Relaxed point defects in Ti3Mo2Tc2 (Cmcm)

Each is one defect in a periodic cell, named by the atoms that it adds and removes. Nearby atoms may have rearranged, and its site needn't be the most stable one. Unless it was free, the lattice is the bulk crystal's, which may come from another functional.

One Ti vacancy (Mo24Tc24Ti35), relaxed in r2SCAN:
83
Lattice="9.3457 0 0 -3.1152 0 8.9149 7.788 -15.2797 -22.2872" pbc="T T T"
Tc 9.343 -14.215 -18.95
Tc 12.457 -14.216 -18.946
Tc 15.569 -14.224 -18.949
Ti 7.78 -14.209 -16.712
Ti 10.899 -14.22 -16.716
Ti 14.013 -14.213 -16.718
Tc 6.228 -12.045 -16.715
Tc 9.347 -12.047 -16.718
Tc 12.46 -12.05 -16.714
Tc 6.226 -14.215 -14.48
Tc 9.342 -14.219 -14.489
Tc 12.452 -14.222 -14.476
Ti 7.786 -12.092 -14.492
Ti 10.903 -12.1 -14.487
Ti 14.015 -12.097 -14.482
Ti 4.666 -14.206 -12.255
Ti 7.787 -14.203 -12.261
Ti 10.894 -14.212 -12.258
Tc 6.229 -12.034 -12.258
Tc 9.343 -12.045 -12.263
Tc 12.457 -12.039 -12.253
Ti 4.677 -9.919 -12.254
Ti 7.785 -9.92 -12.263
Ti 10.903 -9.931 -12.257
Ti 4.672 -12.095 -10.027
Ti 7.788 -12.094 -10.031
Ti 10.901 -12.101 -10.028
Mo 6.235 -9.798 -10.02
Mo 9.345 -9.806 -10.033
Mo 12.462 -9.802 -10.017
Mo 4.675 -7.708 -10.015
Mo 7.786 -7.702 -10.029
Mo 10.915 -7.704 -10.014
Ti 4.676 -9.921 -7.801
Ti 7.797 -9.94 -7.802
Ti 10.9 -9.939 -7.797
Mo 3.145 -7.551 -7.799
Mo 9.351 -7.584 -7.8
Mo 6.216 -7.535 -7.802
Mo 7.803 -5.493 -7.802
Mo 10.934 -5.456 -7.797
Mo 3.115 -9.797 -5.581
Mo 6.234 -9.802 -5.584
Mo 9.349 -9.806 -5.568
Mo 4.678 -7.707 -5.589
Mo 7.784 -7.705 -5.577
Mo 10.912 -7.7 -5.579
Ti 3.142 -5.357 -5.623
Ti 9.352 -5.37 -5.573
Ti 6.215 -5.35 -5.623
Mo 4.677 -5.484 -3.377
Ti 6.228 -3.211 -3.353
Mo 3.116 -7.56 -3.344
Mo 6.235 -7.573 -3.348
Mo 9.344 -7.572 -3.337
Mo 1.558 -5.478 -3.316
Mo 7.788 -5.486 -3.337
Ti 3.113 -3.219 -3.347
Ti 9.339 -3.213 -3.327
Ti 6.234 -5.372 -1.109
Ti 9.379 -5.359 -1.054
Ti 3.104 -5.349 -1.076
Tc 4.653 -3.264 -1.113
Tc 7.798 -3.257 -1.093
Tc 1.535 -3.231 -1.092
Ti 3.114 -1.077 -1.118
Ti 6.221 -1.09 -1.118
Ti 9.336 -1.064 -1.125
Mo -0.003 -3.201 1.116
Ti 3.092 -3.188 1.108
Ti 6.207 -3.195 1.116
Tc 1.54 -1.1 1.113
Tc 4.662 -1.081 1.113
Tc 7.804 -1.112 1.118
Tc 4.65 -3.263 3.337
Tc 7.797 -3.259 3.329
Tc 1.534 -3.229 3.32
Ti 3.114 -1.077 3.336
Ti -0.011 -1.065 3.361
Ti 6.22 -1.09 3.35
Tc -1.566 -1.084 5.575
Tc 1.551 -1.082 5.566
Tc 4.666 -1.084 5.575

One Mo vacancy (Mo23Tc24Ti36), relaxed in r2SCAN:
83
Lattice="9.3457 0 0 -3.1152 0 8.9149 7.788 -15.2797 -22.2872" pbc="T T T"
Tc 9.346 -14.216 -18.946
Tc 12.46 -14.213 -18.942
Tc 15.576 -14.207 -18.943
Ti 7.789 -14.202 -16.717
Ti 10.903 -14.216 -16.715
Ti 14.017 -14.202 -16.714
Tc 6.23 -12.031 -16.715
Tc 9.345 -12.04 -16.721
Tc 12.461 -12.04 -16.71
Tc 6.231 -14.207 -14.488
Tc 9.347 -14.213 -14.489
Tc 12.46 -14.216 -14.485
Ti 7.79 -12.089 -14.491
Ti 10.903 -12.096 -14.489
Ti 14.019 -12.088 -14.484
Ti 4.673 -14.204 -12.258
Ti 7.789 -14.208 -12.258
Ti 10.902 -14.208 -12.258
Tc 6.232 -12.039 -12.258
Tc 9.346 -12.043 -12.258
Tc 12.459 -12.039 -12.258
Ti 4.673 -9.911 -12.258
Ti 7.796 -9.933 -12.261
Ti 10.895 -9.933 -12.255
Ti 4.672 -12.088 -10.032
Ti 7.788 -12.096 -10.027
Ti 10.902 -12.089 -10.025
Mo 6.229 -9.795 -10.042
Mo 9.347 -9.802 -10.026
Mo 12.46 -9.791 -10.038
Mo 4.674 -7.699 -10.045
Mo 7.779 -7.7 -10.035
Mo 10.91 -7.696 -10.031
Ti 4.669 -9.914 -7.806
Ti 7.788 -9.929 -7.801
Ti 10.907 -9.914 -7.795
Mo 3.115 -7.557 -7.801
Mo 6.233 -7.571 -7.807
Mo 9.343 -7.571 -7.794
Mo 4.674 -5.48 -7.827
Mo 7.788 -5.483 -7.801
Mo 10.902 -5.48 -7.774
Mo 3.116 -9.791 -5.563
Mo 6.229 -9.802 -5.575
Mo 9.347 -9.795 -5.559
Mo 4.667 -7.696 -5.571
Mo 7.797 -7.7 -5.566
Mo 10.902 -7.699 -5.556
Ti 6.23 -5.372 -5.569
Ti 3.103 -5.338 -5.532
Ti 9.366 -5.335 -5.522
Mo 6.23 -7.577 -3.343
Mo 3.098 -7.534 -3.344
Mo 9.363 -7.534 -3.342
Mo 4.676 -5.485 -3.346
Mo 7.785 -5.485 -3.34
Ti 3.109 -3.158 -3.348
Ti 6.23 -3.191 -3.343
Ti 9.352 -3.158 -3.338
Ti 3.095 -5.335 -1.164
Ti 9.358 -5.338 -1.155
Ti 6.231 -5.372 -1.117
Tc 4.66 -3.257 -1.121
Tc 7.798 -3.257 -1.117
Tc 1.556 -3.214 -1.102
Ti 3.12 -1.071 -1.115
Ti 6.229 -1.087 -1.106
Ti 9.341 -1.07 -1.108
Ti 0 -3.212 1.114
Ti 3.116 -3.206 1.103
Ti 6.23 -3.206 1.126
Tc 1.559 -1.072 1.117
Tc 4.673 -1.075 1.114
Tc 7.787 -1.072 1.111
Tc 1.548 -3.257 3.346
Tc 4.686 -3.257 3.35
Tc 7.789 -3.214 3.331
Ti 0.004 -1.07 3.337
Ti 3.117 -1.087 3.335
Ti 6.226 -1.071 3.344
Tc -1.558 -1.079 5.572
Tc 1.554 -1.082 5.571
Tc 4.676 -1.082 5.573

One Tc vacancy (Mo24Tc23Ti36), relaxed in r2SCAN:
83
Lattice="9.3457 0 0 -3.1152 0 8.9149 7.788 -15.2797 -22.2872" pbc="T T T"
Tc 9.336 -14.221 -18.938
Tc 12.473 -14.219 -18.937
Tc 15.576 -14.214 -18.943
Ti 7.799 -14.206 -16.712
Ti 10.903 -14.205 -16.715
Ti 14.008 -14.206 -16.719
Tc 6.23 -12.065 -16.715
Tc 9.34 -12.053 -16.716
Tc 12.467 -12.053 -16.715
Tc 6.231 -14.214 -14.488
Tc 9.334 -14.219 -14.494
Tc 12.471 -14.221 -14.493
Ti 7.787 -12.093 -14.495
Ti 10.904 -12.096 -14.482
Ti 14.022 -12.099 -14.49
Ti 4.673 -14.222 -12.258
Ti 7.788 -14.21 -12.259
Ti 10.903 -14.21 -12.257
Tc 6.23 -12.045 -12.26
Tc 9.346 -12.044 -12.258
Tc 12.461 -12.045 -12.256
Ti 4.673 -9.929 -12.258
Ti 7.788 -9.924 -12.259
Ti 10.903 -9.924 -12.257
Ti 4.67 -12.099 -10.026
Ti 7.788 -12.096 -10.034
Ti 10.904 -12.093 -10.021
Mo 6.231 -9.807 -10.033
Mo 9.346 -9.803 -10.028
Mo 12.46 -9.8 -10.028
Mo 4.673 -7.701 -10.035
Mo 7.788 -7.706 -10.031
Mo 10.903 -7.699 -10.025
Ti 4.672 -9.924 -7.803
Ti 7.788 -9.929 -7.801
Ti 10.904 -9.924 -7.798
Mo 3.115 -7.572 -7.801
Mo 6.23 -7.577 -7.803
Mo 9.346 -7.577 -7.798
Mo 4.672 -5.472 -7.803
Mo 7.788 -5.477 -7.801
Mo 10.904 -5.472 -7.799
Mo 3.116 -9.8 -5.573
Mo 6.23 -9.803 -5.573
Mo 9.345 -9.807 -5.568
Mo 4.673 -7.699 -5.576
Mo 7.788 -7.706 -5.57
Mo 10.903 -7.701 -5.567
Ti 6.229 -5.355 -5.581
Ti 3.113 -5.346 -5.57
Ti 9.347 -5.349 -5.563
Mo 3.114 -7.574 -3.345
Mo 6.23 -7.573 -3.343
Mo 9.347 -7.574 -3.341
Mo 4.67 -5.473 -3.345
Mo 7.791 -5.473 -3.342
Mo 1.558 -5.449 -3.343
Ti 3.131 -3.18 -3.341
Ti 6.23 -3.197 -3.343
Ti 9.33 -3.18 -3.345
Ti 6.232 -5.355 -1.106
Ti 3.114 -5.349 -1.123
Ti 9.348 -5.346 -1.116
Tc 1.559 -3.23 -1.118
Tc 4.662 -3.234 -1.122
Tc 7.798 -3.231 -1.12
Ti 3.123 -1.074 -1.099
Ti 6.23 -1.076 -1.113
Ti 9.335 -1.073 -1.109
Ti 0 -3.172 1.114
Ti 3.119 -3.187 1.114
Ti 6.227 -3.187 1.114
Tc 1.556 -1.07 1.105
Tc 4.673 -1.07 1.114
Tc 7.789 -1.07 1.123
Tc 1.548 -3.231 3.349
Tc 7.787 -3.23 3.346
Ti 0.01 -1.073 3.338
Ti 3.116 -1.076 3.341
Ti 6.223 -1.074 3.328
Tc 4.684 -3.234 3.351
Tc 1.567 -1.07 5.574
Tc 4.663 -1.07 5.569
